Relaxed surfaces of TiNbGe4 (F222)

Miller indices refer to the conventional cell with roughly a = 8.6 Å, b = 5.0 Å, c = 8.9 Å. A slab's termination, or an adsorbate's site, needn't be the most stable one. Unless it was free, the lattice is the bulk crystal's, which may come from another functional.

A (311) slab (16 Ge, 4 Nb and 4 Ti atoms), relaxed in RPBE with the first 12 atoms held:
24
Lattice="5.1472 0 0 -1.3648 7.9603 0 0 0 22.7582" pbc="T T F"
Ge 1.261 2.628 9.831
Ti 0 0 9.869
Ge 2.522 5.332 9.907
Ge 2.574 0.408 10.486
Nb 3.834 3.057 10.48
Ge -0.052 5.706 10.473
Ge 0 1.639 12.349
Ti 1.261 4.267 12.31
Ge 2.522 6.895 12.272
Ge 2.574 2.013 12.914
Ge 3.834 4.674 12.927
Nb -0.052 7.324 12.921
Ge 1.329 1.129 7.374
Ge 3.703 6.426 7.421
Ti 2.573 3.71 7.687
Ge -0.014 4.238 7.796
Ge 3.854 1.424 8.026
Nb 1.157 6.787 8.171
Ti 3.91 0.544 14.633
Ge 1.202 5.87 14.764
Ge -0.04 3.089 15.074
Nb 2.532 3.632 15.085
Ge 1.379 0.922 15.383
Ge 3.733 6.243 15.43

A (311) slab (16 Ge, 4 Nb and 4 Ti atoms), relaxed in RPBE with the first 12 atoms held:
24
Lattice="5.1472 0 0 -1.3648 7.9603 0 0 0 22.7582" pbc="T T F"
Ge 1.329 1.129 6.124
Ge 3.703 6.426 6.171
Ti 2.573 3.71 6.437
Ge -0.014 4.238 6.546
Ge 3.854 1.424 6.776
Nb 1.157 6.787 6.921
Ti 0 0 8.619
Ge 1.261 2.628 8.581
Ge 2.522 5.332 8.657
Ge 2.574 0.408 9.236
Nb 3.834 3.057 9.23
Ge -0.052 5.706 9.223
Ge -0.023 1.676 11.143
Ti 1.311 4.304 11.143
Ge 2.537 6.871 11.096
Ge 2.528 2.016 11.67
Nb -0.04 7.363 11.696
Ge 3.894 4.676 11.769
Ti 3.9 0.572 13.405
Ge 1.204 5.912 13.577
Ge -0.053 3.097 13.867
Nb 2.519 3.646 13.864
Ge 1.373 0.932 14.164
Ge 3.747 6.279 14.229

A (311) slab (16 Ge, 4 Nb and 4 Ti atoms), relaxed in RPBE with the first 12 atoms held:
24
Lattice="5.1472 0 0 -1.3648 7.9603 0 0 0 22.7582" pbc="T T F"
Ge 1.379 0.922 6.125
Ge 3.733 6.243 6.078
Ge -0.04 3.089 6.434
Nb 2.532 3.632 6.423
Ge 1.202 5.87 6.744
Ti 3.91 0.544 6.875
Ge 2.574 2.013 8.594
Ge 3.834 4.674 8.581
Nb -0.052 7.324 8.587
Ge 0 1.639 9.16
Ti 1.261 4.267 9.198
Ge 2.522 6.895 9.236
Ge 2.567 0.423 11.089
Nb 3.772 3.026 11.077
Ge -0.01 5.665 11.097
Ge 2.593 5.351 11.623
Ti 3.787 7.926 11.669
Ge 1.179 2.6 11.762
Nb 1.167 6.759 13.371
Ge 3.847 1.394 13.532
Ti 2.571 3.691 13.828
Ge -0.016 4.228 13.768
Ge 3.707 6.411 14.132
Ge 1.317 1.098 14.175

A (311) slab with H added as an adsorbate (32 Ge, 1 H, 8 Nb and 8 Ti atoms), relaxed in RPBE with the first 24 atoms held:
49
Lattice="3.7824 7.9603 0 -6.512 7.9603 0 0 0 22.7582" pbc="T T F"
Ge -1.414 6.243 6.078
Ge -5.133 8.882 6.125
Ge 0.014 8.882 6.125
Ge -2.779 14.203 6.078
Ge -0.04 3.089 6.434
Nb -2.615 3.632 6.423
Ge -1.405 11.049 6.434
Nb -3.98 11.593 6.423
Ge -3.945 5.87 6.744
Ge 1.202 5.87 6.744
Ti -2.602 8.504 6.875
Ti 2.545 8.504 6.875
Ge -1.313 4.674 8.581
Nb -5.199 7.324 8.587
Nb -0.052 7.324 8.587
Ge -3.938 9.973 8.594
Ge 1.209 9.973 8.594
Ge -2.678 12.635 8.581
Ge 0 1.639 9.16
Ti 1.261 4.267 9.198
Ge -2.626 6.895 9.236
Ge 2.522 6.895 9.236
Ge -1.365 9.599 9.16
Ti -0.104 12.227 9.198
Nb -1.373 3.037 11.072
Ge -0.002 5.678 11.105
Ge -3.946 8.393 11.106
Ge 1.22 8.387 11.091
Nb -2.735 10.991 11.053
Ge -1.361 13.656 11.086
Ge -2.546 5.352 11.641
Ti -1.348 7.954 11.621
Ge -3.909 13.297 11.648
Ge -0.17 10.559 11.717
Ti -2.728 15.897 11.682
Ge 1.179 2.625 11.773
Nb 1.216 6.795 13.367
Nb -3.926 6.66 13.482
Ge -2.651 9.348 13.528
Ge 2.493 9.395 13.541
Ge -1.477 12.071 13.577
Ge -0.033 4.274 13.82
Ti -2.642 3.762 13.873
Ti -3.987 11.632 13.851
Ge -1.329 6.571 14.133
Ge -5.172 9.015 14.176
Ge -0.01 9.105 14.245
Ge -2.784 14.325 14.161
H -3.512 5.294 14.794

A (311) slab with H added as an adsorbate (32 Ge, 1 H, 8 Nb and 8 Ti atoms), relaxed in RPBE with the first 24 atoms held:
49
Lattice="3.7824 7.9603 0 -6.512 7.9603 0 0 0 22.7582" pbc="T T F"
Ge -5.183 9.09 6.124
Ge -0.036 9.09 6.124
Ge -1.445 6.426 6.171
Ge -2.809 14.386 6.171
Ti -2.574 3.71 6.437
Ti -3.939 11.67 6.437
Ge -0.014 4.238 6.546
Ge -1.379 12.199 6.546
Ge -2.658 9.385 6.776
Ge 2.489 9.385 6.776
Nb -3.99 6.787 6.921
Nb 1.157 6.787 6.921
Ti 0 0 8.619
Ti -1.365 7.96 8.619
Ge -5.251 10.588 8.581
Ge -0.104 10.588 8.581
Ge -2.626 5.332 8.657
Ge 2.522 5.332 8.657
Nb -1.313 3.057 9.23
Ge -0.052 5.706 9.223
Ge -3.938 8.368 9.236
Ge 1.209 8.368 9.236
Nb -2.678 11.017 9.23
Ge -1.417 13.666 9.223
Ge -0.04 1.657 11.133
Ti 1.315 4.314 11.128
Ge -2.624 6.866 11.107
Ge 2.541 6.891 11.128
Ti -0.057 12.253 11.132
Ge -1.396 9.626 11.152
Ge -1.256 4.67 11.72
Nb -0.05 7.34 11.656
Nb -5.184 7.368 11.695
Ge -3.993 9.994 11.676
Ge 1.15 9.966 11.702
Ge -2.606 12.637 11.778
Ti -2.676 8.505 13.394
Ti 2.474 8.61 13.521
Ge -3.972 5.891 13.577
Ge 1.226 5.928 13.566
Ge 0.029 3.205 13.744
Nb -2.551 3.635 13.881
Ge -1.366 10.953 13.895
Nb -3.933 11.625 13.871
Ge -1.434 6.231 14.177
Ge -5.171 8.924 14.167
Ge -2.763 14.276 14.248
Ge -0.101 8.643 14.269
H 1.834 9.982 14.763

A (311) slab with H added as an adsorbate (32 Ge, 1 H, 8 Nb and 8 Ti atoms), relaxed in RPBE with the first 24 atoms held:
49
Lattice="3.7824 7.9603 0 -6.512 7.9603 0 0 0 22.7582" pbc="T T F"
Ge -5.183 9.09 6.124
Ge -0.036 9.09 6.124
Ge -1.445 6.426 6.171
Ge -2.809 14.386 6.171
Ti -2.574 3.71 6.437
Ti -3.939 11.67 6.437
Ge -0.014 4.238 6.546
Ge -1.379 12.199 6.546
Ge -2.658 9.385 6.776
Ge 2.489 9.385 6.776
Nb -3.99 6.787 6.921
Nb 1.157 6.787 6.921
Ti 0 0 8.619
Ti -1.365 7.96 8.619
Ge -5.251 10.588 8.581
Ge -0.104 10.588 8.581
Ge -2.626 5.332 8.657
Ge 2.522 5.332 8.657
Nb -1.313 3.057 9.23
Ge -0.052 5.706 9.223
Ge -3.938 8.368 9.236
Ge 1.209 8.368 9.236
Nb -2.678 11.017 9.23
Ge -1.417 13.666 9.223
Ge -0.024 1.684 11.148
Ti 1.305 4.31 11.145
Ge -2.605 6.875 11.1
Ge 2.545 6.877 11.107
Ge -1.38 9.621 11.126
Ti -0.057 12.275 11.146
Ge -3.972 9.978 11.647
Nb -5.176 7.369 11.664
Nb -0.029 7.35 11.713
Ge 1.156 9.984 11.676
Ge -1.259 4.685 11.77
Ge -2.622 12.643 11.791
Ti -2.618 8.521 13.392
Ti 2.522 8.544 13.41
Ge -4.001 5.91 13.612
Ge 1.236 5.899 13.599
Ge -0.079 3.108 13.818
Nb -2.655 3.652 13.864
Ge -1.428 10.999 13.855
Nb -4.003 11.577 13.891
Ge -5.131 8.935 14.111
Ge -1.431 6.259 14.223
Ge 0.005 8.858 14.176
Ge -2.718 14.365 14.387
H -2.849 12.628 15.003

A (311) slab with H added as an adsorbate (32 Ge, 1 H, 8 Nb and 8 Ti atoms), relaxed in RPBE with the first 24 atoms held:
49
Lattice="3.7824 7.9603 0 -6.512 7.9603 0 0 0 22.7582" pbc="T T F"
Ge -5.183 9.09 6.124
Ge -0.036 9.09 6.124
Ge -1.445 6.426 6.171
Ge -2.809 14.386 6.171
Ti -2.574 3.71 6.437
Ti -3.939 11.67 6.437
Ge -0.014 4.238 6.546
Ge -1.379 12.199 6.546
Ge -2.658 9.385 6.776
Ge 2.489 9.385 6.776
Nb -3.99 6.787 6.921
Nb 1.157 6.787 6.921
Ti 0 0 8.619
Ti -1.365 7.96 8.619
Ge -5.251 10.588 8.581
Ge -0.104 10.588 8.581
Ge -2.626 5.332 8.657
Ge 2.522 5.332 8.657
Nb -1.313 3.057 9.23
Ge -0.052 5.706 9.223
Ge -3.938 8.368 9.236
Ge 1.209 8.368 9.236
Nb -2.678 11.017 9.23
Ge -1.417 13.666 9.223
Ge -0.024 1.662 11.133
Ti 1.299 4.3 11.108
Ge -2.606 6.871 11.093
Ge 2.544 6.878 11.087
Ge -1.387 9.637 11.144
Ti -0.054 12.251 11.14
Ge -1.253 4.669 11.74
Nb -5.179 7.348 11.716
Nb -0.033 7.359 11.667
Ge -3.998 9.981 11.702
Ge 1.175 9.967 11.675
Ge -2.632 12.663 11.793
Ti -2.579 8.518 13.399
Ti 2.56 8.508 13.399
Ge 1.257 5.936 13.546
Ge -3.916 5.881 13.562
Ge -0.014 3.073 13.841
Ge -1.358 11.028 13.788
Nb -2.584 3.643 13.856
Nb -3.961 11.591 13.986
Ge -1.333 6.266 14.187
Ge -5.107 8.871 14.175
Ge 0.04 8.85 14.176
Ge -2.765 14.233 14.309
H 1.486 4.073 15.384
